Relaxed structures from a DFT study of interstitial Ni in ScAl7N8 (Cm)

They can include metastable forms and reference structures, such as a clean host or a free molecule. Learned potentials proposed many of the starting structures, and made any amorphous part.

A periodic cell (Al28N32NiSc4), relaxed in r2SCAN:
65
Lattice="-5.0116 6.3218 5.4805 5.0116 6.3218 -5.4805 -5.0257 6.3218 -5.484" pbc="T T T"
Al 0.029 11.05 -8.212
N -0.638 9.5 -7.432
Al -2.516 9.482 -7.333
Al -2.441 12.638 -7.311
N -0.525 12.637 -7.304
Al -2.547 15.793 -7.305
N -2.988 6.324 -5.478
N 2.038 6.333 -5.453
Sc 4.987 6.32 -5.474
Al -4.976 9.468 -5.468
N -3.027 9.47 -5.475
Sc -0.003 9.463 -5.499
N 2.07 9.474 -5.484
N -2.955 12.621 -5.493
Al -5.021 15.799 -5.459
Al 0.134 6.383 -5.393
N -3.097 15.762 -5.449
Al -2.445 11.064 -4.565
N -0.584 7.81 -4.472
Al -2.47 7.874 -4.539
Al 2.578 7.934 -4.52
N -5.59 8.004 -4.481
N -5.604 10.952 -4.521
N -0.577 11.125 -4.511
Al -2.483 14.191 -4.542
N -5.595 14.309 -4.501
N -5.593 17.291 -4.485
Al -4.908 11.03 -2.823
N -3.037 11.042 -2.751
Al -4.969 14.28 -2.755
N -3.079 4.722 -2.713
Al 0.032 4.748 -2.722
N 1.94 4.752 -2.726
Al -4.978 7.911 -2.724
N -3.071 7.91 -2.722
Al 0.033 7.881 -2.721
N 1.939 7.88 -2.723
Al 0.018 11.067 -2.746
N -3.066 14.24 -2.724
N -0.622 6.314 -1.936
N -5.634 9.443 -1.918
Al -2.502 12.644 -1.851
N -0.624 12.624 -1.935
Al -7.502 12.672 -1.855
N -5.528 12.752 -1.881
N -0.517 3.144 -1.82
Al -2.429 3.155 -1.824
Al -2.504 6.316 -1.842
Al -2.42 9.474 -1.833
N -0.515 9.476 -1.83
Ni -5.977 11.122 -0.93
Al -4.982 6.292 0.025
N -3.026 6.319 0.014
Sc 0.004 6.318 -0.003
N -2.865 9.474 -0.001
Sc -4.913 9.362 0.069
Al -2.464 4.718 0.939
Al -2.43 7.899 0.946
N -5.629 7.735 1.013
Al -7.516 11.044 0.951
Al -2.44 11.044 0.953
N -5.59 11.119 1.017
N -3.1 4.749 2.728
N -3.095 7.903 2.736
Al -5 7.863 2.753

A periodic cell (Al28N32NiSc4), relaxed in r2SCAN:
65
Lattice="-5.0116 6.3218 5.4805 5.0116 6.3218 -5.4805 -5.0257 6.3218 -5.484" pbc="T T T"
Al 0.078 11.15 -8.157
Al -2.58 9.482 -7.289
N -0.633 9.484 -7.305
Al -2.463 12.65 -7.311
N -0.55 12.683 -7.292
Al -4.914 15.802 -5.592
N 1.935 6.339 -5.476
N 2.072 9.482 -5.478
N -2.938 12.639 -5.486
N -3.008 15.803 -5.489
Al -0.01 6.319 -5.445
Al -5.028 9.48 -5.448
N -3.081 9.481 -5.446
Sc 0.002 9.482 -5.437
Al -0.01 12.644 -5.445
N -5.598 14.216 -4.566
N -5.599 17.386 -4.56
N -0.608 7.799 -4.486
Al -2.479 7.889 -4.537
Al 2.536 7.912 -4.538
N -5.63 8 -4.489
N -5.63 10.961 -4.49
Al -2.479 11.073 -4.537
N -0.608 11.164 -4.486
Al -2.478 14.2 -4.542
Ni -6.005 15.799 -3.656
N -3.065 4.738 -2.72
Al -0.003 4.758 -2.734
N 1.895 4.777 -2.71
Al -5 7.932 -2.745
N -3.097 7.915 -2.73
Al 0.013 7.868 -2.743
N 1.919 7.889 -2.728
Al -5 11.03 -2.746
N -3.097 11.048 -2.73
Al 0.013 11.095 -2.742
Al -4.932 14.132 -2.678
N -3.064 14.223 -2.72
N -0.651 6.32 -1.95
N -5.655 9.481 -1.952
Al -7.522 9.481 -1.876
N -0.542 9.481 -1.873
N -0.65 12.642 -1.948
Al -2.453 3.159 -1.818
N -0.538 3.16 -1.821
Al -2.513 6.338 -1.836
Al -2.462 9.482 -1.837
Al -7.474 12.634 -1.832
N -5.562 12.601 -1.812
Al -2.513 12.624 -1.835
Sc 0.016 0.041 -0.028
N -3.077 6.302 0.004
Sc 0.017 6.274 -0.031
Sc -5.055 9.481 -0.014
N -2.99 9.482 -0.024
N -7.95 12.644 -0.006
Al -2.475 4.729 0.942
Al -2.526 7.878 0.924
Al -7.49 11.085 0.94
Al -2.526 11.086 0.925
N -5.611 7.815 0.99
N -5.611 11.147 0.988
Al -5.014 7.882 2.748
N -3.092 4.751 2.752
N -3.116 7.865 2.771

A periodic cell (Al56N64NiSc8, charge -2), relaxed in r2SCAN:
129
Lattice="-10.0372 -6.3218 -0.0035 10.0372 -6.3218 0.0035 0.0141 -6.3218 10.9645" pbc="T T T"
N -2.955 -9.498 0
Al 0.031 -9.492 0.041
N 1.988 -9.485 0.034
Sc 5.016 -9.473 0.047
N -7.96 -6.329 0
Al -4.991 -6.333 0.024
N -3.043 -6.339 0.019
Sc 0.019 -6.344 0.008
N 2.09 -6.33 0.003
N 6.997 -6.333 0.017
N -2.948 -3.178 -0.002
Al 0.039 -3.178 0.023
N 1.992 -3.176 0.019
Al 5.052 -6.338 0.055
Al -2.488 -11.067 0.947
Al -7.48 -7.896 0.944
Al -2.485 -7.93 0.945
Al 7.596 -7.929 0.926
Al -2.469 -4.75 0.932
Al 2.574 -4.764 0.948
Al 2.555 -11.088 0.953
N -0.611 -10.978 0.981
N -0.611 -8.008 0.981
Al 2.581 -7.89 0.978
N -5.598 -7.82 0.989
N 4.454 -7.806 1.045
N -5.604 -4.861 0.971
N 4.45 -4.83 0.985
N -0.586 -4.675 0.965
N -0.553 -1.677 0.952
Al -0.008 -11.071 2.736
N 1.866 -11.099 2.725
Al -9.979 -7.924 2.718
N -8.076 -7.917 2.746
Al -0.017 -7.927 2.741
N 1.865 -7.907 2.742
N 7.055 -7.918 2.689
Al -5.023 -4.768 2.74
N -3.088 -4.801 2.734
Al 0.069 -4.757 2.715
N 1.944 -4.738 2.733
N -3.097 -11.093 2.759
Al -5.005 -7.899 2.757
N -3.092 -7.908 2.759
Al 5.019 -4.774 2.767
Al 5.068 -7.918 2.924
N -0.498 -3.191 3.449
N 4.258 -9.59 3.525
N -0.657 -9.5 3.528
N -5.647 -6.338 3.545
N 4.3 -6.278 3.525
Al 2.503 -12.646 3.639
Al 7.687 -9.604 3.584
Al -2.54 -9.504 3.647
Al 2.44 -9.511 3.603
Al 2.473 -6.326 3.639
N -0.499 -12.658 3.663
Al -2.409 -12.647 3.658
Al -7.487 -9.495 3.674
N -5.552 -9.484 3.666
Al -2.455 -6.34 3.665
N -0.545 -6.33 3.659
Ni 6.555 -8.152 4.731
Al 4.772 -9.289 5.406
N -2.844 -12.606 5.516
Al 0.055 -12.618 5.522
N 2.012 -12.622 5.497
Sc 5.006 -12.587 5.489
N 7.717 -9.561 5.542
N -7.99 -9.484 5.486
Al -5.006 -9.496 5.523
N -3.031 -9.48 5.507
Sc -0.053 -9.485 5.476
N 2.002 -9.471 5.468
Sc 9.889 -9.494 5.492
Sc 5.005 -6.452 5.463
N -2.949 -6.327 5.492
Al 0.036 -6.34 5.512
N 1.939 -6.314 5.482
Al 2.536 -14.247 6.422
Al -2.464 -11.077 6.441
Al -7.482 -11.047 6.414
Al 2.544 -11.019 6.421
N 4.43 -10.885 6.443
Al -2.483 -7.892 6.431
Al -2.31 -14.2 6.542
N -0.438 -14.066 6.542
N -0.567 -11.135 6.496
Al 7.688 -11.123 6.464
N -5.594 -10.97 6.478
N -5.597 -7.969 6.466
Al 2.398 -7.881 6.47
N -0.597 -7.822 6.488
N -0.475 -4.922 6.538
N 4.182 -7.933 6.616
Al -4.988 -11.052 8.222
Al 0.041 -11.083 8.243
N 1.951 -11.077 8.246
N 6.972 -11.053 8.244
Al 5.064 -11.012 8.198
Al -4.987 -7.918 8.229
N -3.074 -7.923 8.245
Al 5.032 -7.919 8.225
N -3.07 -14.244 8.278
Al 0.104 -14.199 8.274
N 1.997 -14.21 8.273
Al -9.954 -11.102 8.259
N -8.056 -11.081 8.264
N -3.072 -11.056 8.252
Al -0.017 -7.889 8.262
N 1.86 -7.887 8.303
N 4.395 -9.484 9.043
Al -2.418 -15.816 9.144
Al 2.55 -15.81 9.146
Al -7.438 -12.656 9.143
Al -2.501 -12.646 9.14
N -0.612 -12.643 9.056
Al 2.621 -12.636 9.148
N 4.529 -12.625 9.141
Al 7.516 -12.643 9.137
N -5.61 -9.479 9.056
Al -2.445 -9.498 9.146
Al 2.512 -9.476 9.126
N -0.645 -6.322 9.056
N -0.493 -15.808 9.156
N -5.526 -12.649 9.161
N -0.534 -9.501 9.156
Sc -10.014 -12.643 10.959
Sc 5.03 -9.489 10.962

A periodic cell (Al28N32NiSc4, charge -2), relaxed in r2SCAN:
65
Lattice="-5.0116 6.3218 5.4805 5.0116 6.3218 -5.4805 -5.0257 6.3218 -5.484" pbc="T T T"
Al -0.03 10.879 -8.304
Al -2.603 9.459 -7.255
N -0.749 9.457 -7.285
Al -2.436 12.595 -7.309
N -0.533 12.583 -7.324
N -2.87 6.333 -5.476
Al -0.015 6.392 -5.477
N 1.864 6.38 -5.489
N 2.094 9.457 -5.457
Al -0.013 12.526 -5.475
N -2.875 12.586 -5.475
Al -5.028 9.456 -5.424
N -3.103 9.459 -5.401
Sc 0.014 9.459 -5.439
Sc -4.99 12.785 -5.407
Sc -4.985 18.772 -5.405
Al -2.29 14.097 -4.576
N -5.594 7.904 -4.537
Al -2.483 7.891 -4.512
Al 2.56 7.866 -4.543
N -5.595 11.011 -4.539
Al -2.481 11.026 -4.512
N -0.613 7.83 -4.43
N -0.612 11.087 -4.43
Ni -3.618 15.784 -4.108
Al -4.975 7.846 -2.769
Al -4.977 11.072 -2.771
Al -5.04 14.36 -2.824
N -3.013 4.731 -2.706
N -3.086 7.869 -2.713
Al 0.009 7.895 -2.667
N 1.94 7.866 -2.715
N -3.088 11.048 -2.714
Al 0.007 11.021 -2.665
N -3.018 14.187 -2.709
N 1.833 4.733 -2.61
Al -0.024 4.77 -2.626
N -5.538 9.459 -2.09
Al -7.414 9.459 -1.895
Al -2.431 3.136 -1.802
N -0.551 3.135 -1.789
Al -2.529 6.302 -1.798
N -0.645 6.346 -1.844
Al -2.53 9.459 -1.806
N -0.612 9.458 -1.75
Al -7.448 12.642 -1.829
Al -2.53 12.615 -1.799
N -0.646 12.571 -1.842
N -5.546 12.656 -1.845
N -7.291 9.459 -0.072
N -3.146 6.215 -0.007
Sc -5.194 9.457 -0.03
N -3.053 9.457 0.003
Al -0.51 9.46 0.264
Al -2.452 4.726 0.938
Al -7.3 11.143 0.906
N -5.432 7.687 1.049
Al -2.814 7.827 0.989
Al -2.817 11.089 0.988
N -5.429 11.229 1.047
N -1.012 7.821 1.083
N -1.017 11.098 1.087
N -3.075 4.729 2.764
Al -5.032 7.823 2.854
N -3.175 7.862 2.87

A periodic cell (Al28N32NiSc4, charge +1, atomic moments summing to 1 μB), relaxed in r2SCAN:
65
Lattice="-5.0116 6.3218 5.4805 5.0116 6.3218 -5.4805 -5.0257 6.3218 -5.484" pbc="T T T"
Al -0.02 11.08 -8.195
N -0.665 9.515 -7.418
Al -2.531 9.524 -7.313
Al -2.456 12.687 -7.29
N -0.539 12.687 -7.285
Sc -5.003 6.367 -5.464
N 1.991 6.364 -5.456
N 2.085 9.529 -5.453
N -3.111 9.592 -5.481
Sc 0.014 9.581 -5.5
N -2.986 12.686 -5.478
N -3.109 15.781 -5.479
N -2.893 6.365 -5.393
Al -5.053 9.545 -5.445
Al -5.051 15.829 -5.443
N -5.602 8.034 -4.485
N -0.594 7.974 -4.506
Al 2.551 7.96 -4.527
Al -2.592 8.097 -4.535
N -5.629 11.035 -4.481
Al -2.497 11.143 -4.523
N -0.618 11.208 -4.468
Al -2.496 14.228 -4.523
N -5.627 14.338 -4.481
N -5.601 17.341 -4.485
Ni -1.368 6.368 -3.795
N -3.131 4.733 -2.684
Al 0.071 4.717 -2.707
N 1.946 4.799 -2.715
N 1.945 7.932 -2.716
Al -5.033 7.973 -2.714
N -3.131 7.994 -2.684
Al 0.071 8.016 -2.709
Al -4.999 11.089 -2.731
N -3.092 11.097 -2.708
Al 0.013 11.134 -2.716
Al -4.999 14.284 -2.73
N -3.093 14.276 -2.708
N -0.655 6.364 -1.974
N -5.677 9.538 -1.936
N -0.629 12.685 -1.904
Al -2.452 3.186 -1.799
N -0.542 3.188 -1.805
Al -2.628 6.364 -1.771
Al -7.543 9.529 -1.831
Al -2.453 9.542 -1.801
N -0.543 9.541 -1.803
Al -7.448 12.687 -1.797
N -5.544 12.686 -1.827
Al -2.504 12.687 -1.837
Al -4.911 12.688 -0.054
Sc -0.032 6.363 -0.018
Sc -4.996 9.471 -0.019
N -2.926 9.523 0.027
Al -5.021 6.365 0.058
N -3.068 6.367 0.061
Al -7.601 10.956 0.946
Al -2.478 4.778 0.982
N -5.628 7.844 1.013
Al -2.477 7.953 0.984
N -5.605 11.082 0.973
Al -2.459 11.091 0.955
N -3.091 4.806 2.794
Al -4.999 7.915 2.766
N -3.092 7.924 2.795

A periodic cell (Al28N32NiSc4, charge +1, atomic moments summing to 1 μB), relaxed in r2SCAN:
65
Lattice="-5.0116 6.3218 5.4805 5.0116 6.3218 -5.4805 -5.0257 6.3218 -5.484" pbc="T T T"
Al 0.034 11 -8.162
N -0.639 9.398 -7.339
Al -2.593 9.493 -7.309
Al -2.434 12.624 -7.272
N -0.52 12.597 -7.262
Al -2.511 15.768 -7.297
Ni -1.27 7.759 -6.293
N -2.875 6.36 -5.492
N 2.153 9.45 -5.462
Sc -5.018 12.621 -5.463
N -2.953 12.639 -5.459
Sc -4.983 6.292 -5.446
Al 0.141 6.252 -5.368
N 2.029 6.297 -5.431
Al -5.012 9.46 -5.429
N -3.074 9.49 -5.422
Sc 0.115 9.55 -5.381
Al -4.969 15.792 -5.431
N -3.021 15.808 -5.441
Al 2.596 7.885 -4.499
N -5.563 7.953 -4.457
N -5.587 10.948 -4.469
Al -2.475 11.075 -4.512
Al -2.452 14.199 -4.53
N -5.594 14.306 -4.488
N -0.588 7.843 -4.425
Al -2.547 7.938 -4.394
N -0.603 11.171 -4.449
N -5.575 17.264 -4.441
Al -4.913 14.202 -2.783
N -3.068 4.701 -2.696
Al 0.042 4.745 -2.697
N 1.949 4.753 -2.702
Al -4.999 7.881 -2.68
Al 0.046 7.876 -2.678
N 1.954 7.859 -2.7
Al -4.961 10.986 -2.724
N -3.058 11.024 -2.688
Al 0.004 11.054 -2.7
N -3.039 14.214 -2.709
N -3.098 7.895 -2.629
N -0.62 6.306 -1.914
N -5.647 9.45 -1.912
Al -7.541 12.541 -1.921
N -5.535 12.57 -1.877
N -0.599 12.626 -1.891
Al -2.4 3.135 -1.813
N -0.493 3.142 -1.805
Al -2.5 6.29 -1.796
Al -2.428 9.469 -1.769
N -0.518 9.468 -1.781
Al -2.482 12.619 -1.817
Sc -5.007 9.466 0.023
N -2.935 9.475 0.04
Al -4.975 6.314 0.064
N -3.018 6.289 0.052
Al -2.421 4.702 0.959
N -5.593 7.8 1.004
Al -2.452 7.901 0.957
Al -2.425 11.021 0.981
Al -7.447 11.071 0.968
N -5.574 11.139 1.028
N -3.103 4.675 2.74
N -3.094 7.863 2.747
Al -4.993 7.865 2.761

A periodic cell (Al28N32NiSc4, charge +4), relaxed in HSE06:
65
Lattice="-5.0116 6.3218 5.4805 5.0116 6.3218 -5.4805 -5.0257 6.3218 -5.484" pbc="T T T"
Al 0.1 11.116 -8.177
N -0.742 9.481 -7.539
N -0.53 12.637 -7.316
Al -2.422 12.665 -7.303
Al -2.729 9.481 -7.079
Al -4.883 15.803 -5.557
N -2.97 6.325 -5.483
Al -0.02 6.373 -5.477
N 1.934 6.441 -5.541
Sc -0.031 9.481 -5.525
N 2.043 9.481 -5.513
N -2.97 12.637 -5.484
Al -0.02 12.588 -5.477
Sc -5.038 12.683 -5.459
N -2.994 15.803 -5.485
Sc -5.038 18.922 -5.459
Al -5.043 9.481 -5.401
N -3.096 9.481 -5.328
Al -2.419 14.204 -4.565
N -0.603 7.85 -4.504
N -5.601 7.95 -4.499
Al -2.485 7.876 -4.478
Al 2.55 7.955 -4.545
N -5.601 11.013 -4.499
Al -2.485 11.087 -4.478
N -0.603 11.112 -4.504
N -5.726 14.436 -4.436
N -5.727 17.17 -4.436
N -3.049 4.716 -2.764
N 2.017 4.663 -2.779
Al 0.055 7.879 -2.756
Al 0.055 11.083 -2.756
N -3.048 14.246 -2.764
Al 0.01 4.741 -2.737
Al -4.974 7.924 -2.73
N -3.06 7.911 -2.662
N 1.953 7.872 -2.741
Al -4.974 11.039 -2.73
N -3.06 11.051 -2.662
Al -4.911 14.168 -2.696
Al -2.473 6.294 -1.872
N -0.569 6.307 -1.915
Al -7.504 9.481 -1.882
N -5.624 9.481 -1.943
Al -2.473 12.668 -1.873
N -0.569 12.655 -1.915
Al -2.405 3.16 -1.835
N -0.471 3.159 -1.811
Al -2.377 9.481 -1.829
N -0.487 9.481 -1.827
Al -7.433 12.618 -1.822
N -5.541 12.647 -1.835
N -3.077 6.199 -0.061
Sc -5.032 9.482 -0.023
N -2.884 9.481 0.139
Al -2.679 7.693 0.826
Al -2.677 11.27 0.826
Al -2.462 4.685 0.935
Al -7.431 11.08 0.915
N -5.533 7.796 0.966
N -5.534 11.166 0.967
Ni -1.747 9.481 1.828
N -3.058 4.769 2.739
Al -5.001 7.899 2.743
N -2.994 7.977 2.701

A periodic cell (Al28N32NiSc4, charge +3, net moment 1 μB), relaxed in HSE06:
65
Lattice="-5.0116 6.3218 5.4805 5.0116 6.3218 -5.4805 -5.0257 6.3218 -5.484" pbc="T T T"
Al 0.102 11.139 -8.213
N -0.723 9.494 -7.563
Al -2.425 12.671 -7.307
N -0.524 12.652 -7.319
Al -2.727 9.493 -7.132
Sc -0.031 9.494 -5.555
Sc -5.01 6.323 -5.482
N -2.945 6.341 -5.481
Al -0.015 6.377 -5.479
N 1.935 6.448 -5.536
N 2.042 9.493 -5.518
N -2.945 12.646 -5.481
Al -0.015 12.609 -5.479
Sc -5.01 12.665 -5.482
Al -4.893 15.816 -5.546
N -2.996 15.815 -5.483
Al -5.032 9.494 -5.41
N -3.081 9.493 -5.36
Al -2.42 14.22 -4.567
Al -2.47 7.895 -4.488
N -0.589 7.867 -4.513
N -5.601 7.977 -4.495
Al 2.55 7.97 -4.546
N -5.601 11.01 -4.495
Al -2.47 11.092 -4.488
N -0.589 11.12 -4.513
N -5.665 14.365 -4.483
N -5.665 17.266 -4.483
N -3.042 4.73 -2.762
N 1.983 4.728 -2.757
Al 0.057 7.897 -2.758
Al 0.057 11.09 -2.759
N -3.042 14.257 -2.761
Al 0.023 4.77 -2.742
Al -4.974 7.939 -2.73
N -3.059 7.929 -2.672
N 1.959 7.893 -2.738
Al -4.974 11.047 -2.729
N -3.06 11.057 -2.672
Al -4.91 14.17 -2.732
Al -2.474 6.312 -1.871
N -0.584 6.331 -1.93
Al -7.497 9.494 -1.869
N -5.613 9.493 -1.923
Al -2.475 12.675 -1.872
N -0.585 12.655 -1.93
Al -2.4 3.172 -1.84
N -0.468 3.171 -1.817
Al -2.371 9.493 -1.822
N -0.483 9.493 -1.833
Al -7.436 12.637 -1.827
N -5.535 12.656 -1.838
N -3.076 6.217 -0.055
Sc -4.987 9.494 -0.007
N -2.843 9.494 0.142
Al -2.461 4.695 0.934
Al -2.612 7.69 0.856
Al -7.432 11.089 0.914
Al -2.612 11.297 0.855
N -5.539 7.814 0.963
N -5.539 11.173 0.963
Ni -1.692 9.494 1.795
N -3.053 4.772 2.742
Al -4.989 7.895 2.738
N -3.029 7.936 2.724

A periodic cell (Al28N32NiSc4, charge +2, net moment 2 μB), relaxed in HSE06:
65
Lattice="-5.0116 6.3218 5.4805 5.0116 6.3218 -5.4805 -5.0257 6.3218 -5.484" pbc="T T T"
Al 0.089 11.114 -8.196
N -0.663 9.493 -7.441
Al -2.428 12.659 -7.318
N -0.524 12.656 -7.318
Al -2.656 9.494 -7.117
Sc -5.005 6.324 -5.484
N -2.942 6.338 -5.491
Al -0.017 6.372 -5.476
N 1.934 6.439 -5.531
Sc 0.005 9.494 -5.5
N 2.071 9.494 -5.51
N -2.941 12.65 -5.49
Al -0.015 12.616 -5.475
Sc -5.004 12.663 -5.484
Al -4.9 15.816 -5.542
N -2.99 15.816 -5.492
Al -5.035 9.493 -5.417
N -3.089 9.493 -5.354
Al -2.426 14.219 -4.563
Al -2.47 7.888 -4.497
N -0.593 7.851 -4.501
N -5.6 7.975 -4.497
Al 2.558 7.961 -4.542
N -5.6 11.011 -4.499
Al -2.469 11.098 -4.496
N -0.592 11.136 -4.5
N -5.637 14.347 -4.502
N -5.637 17.284 -4.501
Ni -6.675 15.815 -3.663
N -3.046 4.727 -2.759
N 1.981 4.73 -2.755
N -3.047 14.258 -2.76
Al 0.036 4.766 -2.743
Al -4.978 7.936 -2.736
N -3.067 7.919 -2.691
Al 0.043 7.889 -2.748
N 1.949 7.889 -2.737
Al -4.979 11.051 -2.737
N -3.068 11.067 -2.692
Al 0.043 11.099 -2.747
Al -4.924 14.195 -2.716
Al -2.479 6.31 -1.875
N -0.592 6.324 -1.928
Al -7.504 9.493 -1.881
N -5.623 9.494 -1.939
Al -2.48 12.677 -1.873
N -0.593 12.663 -1.927
Al -2.402 3.17 -1.841
N -0.476 3.172 -1.819
Al -2.407 9.494 -1.826
N -0.499 9.493 -1.838
Al -7.442 12.65 -1.84
N -5.537 12.652 -1.839
N -3.075 6.226 -0.052
Sc -5.014 9.493 -0.016
N -2.91 9.493 0.053
Al -2.601 7.734 0.829
Al -2.601 11.252 0.829
Al -2.454 4.705 0.939
Al -7.439 11.092 0.918
N -5.548 7.815 0.968
N -5.548 11.172 0.967
N -3.063 4.774 2.743
Al -4.976 7.899 2.739
N -3.03 7.937 2.726

A periodic cell (Al28N32NiSc4, charge +1, net moment 1 μB), relaxed in HSE06:
65
Lattice="-5.0116 6.3218 5.4805 5.0116 6.3218 -5.4805 -5.0257 6.3218 -5.484" pbc="T T T"
Al 0.015 11.015 -8.185
N -0.611 9.455 -7.379
Al -2.493 9.456 -7.287
Al -2.427 12.645 -7.284
N -0.517 12.616 -7.302
Al 0.069 6.333 -5.462
N 1.996 6.32 -5.465
Sc 0.02 9.455 -5.461
N 2.081 9.454 -5.483
N -2.915 12.642 -5.468
Sc -4.99 12.69 -5.458
Sc -4.99 18.864 -5.457
Al -4.986 9.455 -5.446
N -3.033 9.455 -5.45
Al -2.452 7.852 -4.564
Al -2.451 11.058 -4.565
Ni -4.152 15.774 -4.635
N -0.574 7.788 -4.503
N -5.587 7.925 -4.536
Al 2.573 7.902 -4.537
N -5.587 10.985 -4.537
N -0.573 11.122 -4.503
Al -2.268 14.1 -4.489
N -5.698 14.335 -4.465
N -5.699 17.217 -4.467
N -3.109 7.825 -2.78
Al -4.994 7.858 -2.776
Al -4.993 11.051 -2.778
N -3.109 11.083 -2.781
N -3.053 4.709 -2.73
Al 0.06 4.75 -2.657
Al 0.021 7.862 -2.741
N 1.946 7.885 -2.711
Al 0.021 11.048 -2.741
Al -4.995 14.217 -2.703
N -3.05 14.203 -2.731
N 1.949 4.74 -2.648
N -5.533 9.455 -1.999
Al -2.638 9.454 -2.035
N -0.706 9.455 -1.965
N -0.611 6.321 -1.889
Al -7.433 9.455 -1.856
N -0.611 12.589 -1.888
Al -2.417 3.135 -1.821
N -0.508 3.133 -1.813
Al -2.494 6.297 -1.827
Al -7.439 12.587 -1.802
N -5.528 12.615 -1.822
Al -2.494 12.613 -1.831
Al -1.004 9.454 -0.16
N -2.901 9.457 -0.054
Al -4.943 6.257 0.019
N -3.017 6.268 0.02
N -7.48 9.455 0.048
Sc -5.125 9.455 -0.003
N -7.925 12.589 0.014
Al -2.439 4.684 0.944
N -5.414 7.735 1.034
Al -2.598 7.814 1.021
Al -7.282 11.13 0.993
Al -2.598 11.098 1.022
N -5.416 11.176 1.032
N -3.064 4.704 2.77
Al -4.949 7.838 2.824
N -3.06 7.849 2.833

A periodic cell (Al28N32NiSc4), relaxed in HSE06:
65
Lattice="-5.0116 6.3218 5.4805 5.0116 6.3218 -5.4805 -5.0257 6.3218 -5.484" pbc="T T T"
Al 0.027 10.993 -8.205
N -0.621 9.455 -7.366
Al -2.503 9.455 -7.289
Al -2.422 12.637 -7.291
N -0.513 12.609 -7.309
Al 0.048 6.329 -5.459
N 1.972 6.319 -5.463
Sc 0.032 9.455 -5.46
N 2.094 9.455 -5.478
N -2.893 12.629 -5.475
Al -4.984 9.456 -5.447
N -3.031 9.455 -5.445
Sc -4.968 12.725 -5.449
Sc -4.97 18.833 -5.449
Ni -4.081 15.763 -4.655
Al -2.447 7.853 -4.56
Al -2.446 11.057 -4.561
N -0.571 7.796 -4.497
N -5.58 7.915 -4.547
Al 2.577 7.891 -4.544
N -5.579 10.998 -4.548
N -0.57 11.114 -4.498
Al -2.317 14.139 -4.512
N -5.741 14.307 -4.445
N -5.741 17.25 -4.447
N -3.105 7.827 -2.778
Al -4.988 7.852 -2.784
Al -4.988 11.058 -2.784
N -3.105 11.083 -2.779
N -3.043 4.716 -2.705
Al 0.043 4.756 -2.654
Al 0.021 7.872 -2.734
N 1.95 7.879 -2.721
Al 0.022 11.038 -2.735
Al -4.984 14.238 -2.722
N -3.041 14.194 -2.704
N 1.931 4.738 -2.645
N -5.521 9.456 -2.028
Al -2.638 9.455 -2.007
N -0.717 9.456 -1.965
N -0.609 6.334 -1.876
Al -7.426 9.455 -1.87
N -0.609 12.577 -1.877
Al -2.416 3.133 -1.822
N -0.511 3.133 -1.807
Al -2.493 6.301 -1.82
Al -7.434 12.594 -1.809
N -5.525 12.622 -1.828
Al -2.492 12.609 -1.82
N -2.892 9.456 -0.051
Al -0.935 9.457 -0.126
Al -4.962 6.259 0.021
N -3.039 6.27 0.019
N -7.412 9.456 -0.004
Sc -5.173 9.455 -0.006
N -7.907 12.6 0.008
Al -2.433 4.698 0.936
N -5.435 7.729 1.044
Al -2.61 7.818 1.019
Al -7.33 11.091 0.97
Al -2.61 11.093 1.019
N -5.435 11.181 1.043
N -3.061 4.71 2.758
Al -4.968 7.833 2.827
N -3.08 7.85 2.836

A periodic cell (Al28N32NiSc4, charge -1, net moment 1 μB), relaxed in HSE06:
65
Lattice="-5.0116 6.3218 5.4805 5.0116 6.3218 -5.4805 -5.0257 6.3218 -5.484" pbc="T T T"
Al 0.052 11.091 -8.268
N -0.492 9.496 -7.519
Al -2.34 9.601 -7.421
Al 2.445 9.491 -7.344
N -0.513 12.638 -7.274
Al -2.424 12.652 -7.287
Ni -3.488 8.164 -6.263
Sc -0.175 9.487 -5.487
N 1.998 9.466 -5.495
Sc -5.003 12.571 -5.474
N -2.936 12.635 -5.467
Al -4.981 15.807 -5.459
N -3.028 15.799 -5.451
N -2.423 9.551 -5.443
N -5.575 14.276 -4.551
Al 2.381 7.883 -4.5
N -5.64 10.907 -4.512
Al -2.352 11.119 -4.506
N -0.468 11.21 -4.45
Al -2.449 14.205 -4.534
N -5.59 17.306 -4.531
N -0.447 7.747 -4.439
N -5.825 7.922 -4.382
Al -2.314 7.864 -4.426
N -3.088 4.772 -2.753
N 1.948 4.794 -2.751
Al -4.985 10.999 -2.763
Al -4.973 14.218 -2.788
Al 0.009 4.752 -2.738
Al -5.018 7.913 -2.729
N -3.081 7.911 -2.702
Al 0.048 7.867 -2.668
N -3.085 11.034 -2.744
Al 0.052 11.092 -2.697
N -3.092 14.207 -2.75
N 1.915 7.887 -2.643
N -0.695 3.212 -1.913
N -0.622 6.305 -1.903
N -5.627 9.475 -1.901
N -5.511 12.624 -1.861
N -0.684 12.609 -1.931
Al -2.501 6.315 -1.83
Al -7.511 9.476 -1.818
Al -2.431 9.491 -1.832
N -0.521 9.481 -1.824
Al -7.406 12.613 -1.847
Al -2.538 12.626 -1.847
Sc -0.009 0.085 -0.008
Al -0.295 3.017 -0.026
N -3.003 6.32 0.012
Sc -4.989 9.468 0.021
N -2.926 9.483 -0.01
N -7.889 12.616 0.009
Al -4.988 12.601 0.01
N -3.071 12.614 -0.008
Al -4.94 6.344 0.052
Al -2.517 4.698 0.942
Al -2.428 7.913 0.917
Al -7.464 11.069 0.939
Al -2.439 11.065 0.912
N -5.581 7.821 1.004
N -5.583 11.126 0.978
N -3.019 7.897 2.696
N -3.054 4.74 2.781
Al -5.002 7.888 2.816
